Relaxed surfaces of Sc2CSe (P63/mmc)

Miller indices refer to the conventional cell with roughly a = 3.5 Å, c = 12.3 Å. A slab's termination, or an adsorbate's site, needn't be the most stable one. Unless it was free, the lattice is the bulk crystal's, which may come from another functional.

A (10-10) slab with N added as an adsorbate (C12NSc24Se12), relaxed in r2SCAN with the first 32 atoms held:
49
Lattice="7.0171 0 0 0 12.2902 0 0 0 25.0283" pbc="T T F"
Se 1.754 3.073 6.104
Se 5.263 3.073 6.104
Sc 0 1.268 7.334
Sc 3.509 1.268 7.334
Sc 0 4.877 7.334
Sc 3.509 4.877 7.334
C 1.754 0.078 8.346
C 5.263 0.078 8.346
C 1.754 6.067 8.346
C 5.263 6.067 8.346
Se 0 3.073 9.238
Se 3.509 3.073 9.238
Sc 0 7.353 9.238
Sc 3.509 7.353 9.238
Sc 0 11.083 9.238
Sc 3.509 11.083 9.238
Sc 1.754 1.207 10.251
Sc 5.263 1.207 10.251
Sc 1.754 4.938 10.251
Sc 5.263 4.938 10.251
Se 1.754 9.218 10.251
Se 5.263 9.218 10.251
C 0 0 11.264
C 3.509 0 11.264
C 0 6.145 11.264
C 3.509 6.145 11.264
Se 1.754 3.073 12.277
Se 5.263 3.073 12.277
Sc 1.754 7.353 12.277
Sc 5.263 7.353 12.277
Sc 1.754 11.083 12.277
Sc 5.263 11.083 12.277
Sc 3.513 1.1 13.249
Sc 7.013 1.1 13.249
Sc 0.076 5.031 13.189
Sc 3.433 5.031 13.189
Se 3.509 9.2 13.24
Se 7.016 9.2 13.24
C 1.754 6.245 14.181
C 5.263 6.288 14.161
C 1.754 12.166 14.165
C 5.263 12.171 14.159
Sc 3.516 10.994 15.187
Sc 7.01 10.994 15.187
Sc 0.062 7.45 15.266
Sc 3.446 7.45 15.266
N 5.263 6.231 15.457
Se 5.263 9.35 16.442
Se 1.754 9.224 16.482

A (10-10) slab with N added as an adsorbate (C12NSc24Se12), relaxed in r2SCAN with the first 32 atoms held:
49
Lattice="7.0171 0 0 0 12.2902 0 0 0 25.0283" pbc="T T F"
Se 1.754 3.073 6.104
Se 5.263 3.073 6.104
Sc 0 1.268 7.334
Sc 3.509 1.268 7.334
Sc 0 4.877 7.334
Sc 3.509 4.877 7.334
C 1.754 0.078 8.346
C 5.263 0.078 8.346
C 1.754 6.067 8.346
C 5.263 6.067 8.346
Se 0 3.073 9.238
Se 3.509 3.073 9.238
Sc 0 7.353 9.238
Sc 3.509 7.353 9.238
Sc 0 11.083 9.238
Sc 3.509 11.083 9.238
Sc 1.754 1.207 10.251
Sc 5.263 1.207 10.251
Sc 1.754 4.938 10.251
Sc 5.263 4.938 10.251
Se 1.754 9.218 10.251
Se 5.263 9.218 10.251
C 0 0 11.264
C 3.509 0 11.264
C 0 6.145 11.264
C 3.509 6.145 11.264
Se 1.754 3.073 12.277
Se 5.263 3.073 12.277
Sc 1.754 7.353 12.277
Sc 5.263 7.353 12.277
Sc 1.754 11.083 12.277
Sc 5.263 11.083 12.277
Sc 3.514 1.107 13.239
Sc 7.014 1.102 13.249
Sc 3.467 5.017 13.165
Se 3.513 9.223 13.226
Se 7.016 9.204 13.238
Sc 0.05 4.989 13.294
C 1.859 6.303 14.182
C 5.288 6.261 14.151
C 1.762 12.159 14.174
C 5.27 12.159 14.176
N 5.971 5.649 15.081
Sc 3.437 7.532 15.217
Sc 0.005 10.985 15.177
Sc 3.527 11.011 15.18
Sc 0.082 7.465 15.267
Se 5.286 9.231 16.426
Se 1.793 9.244 16.483
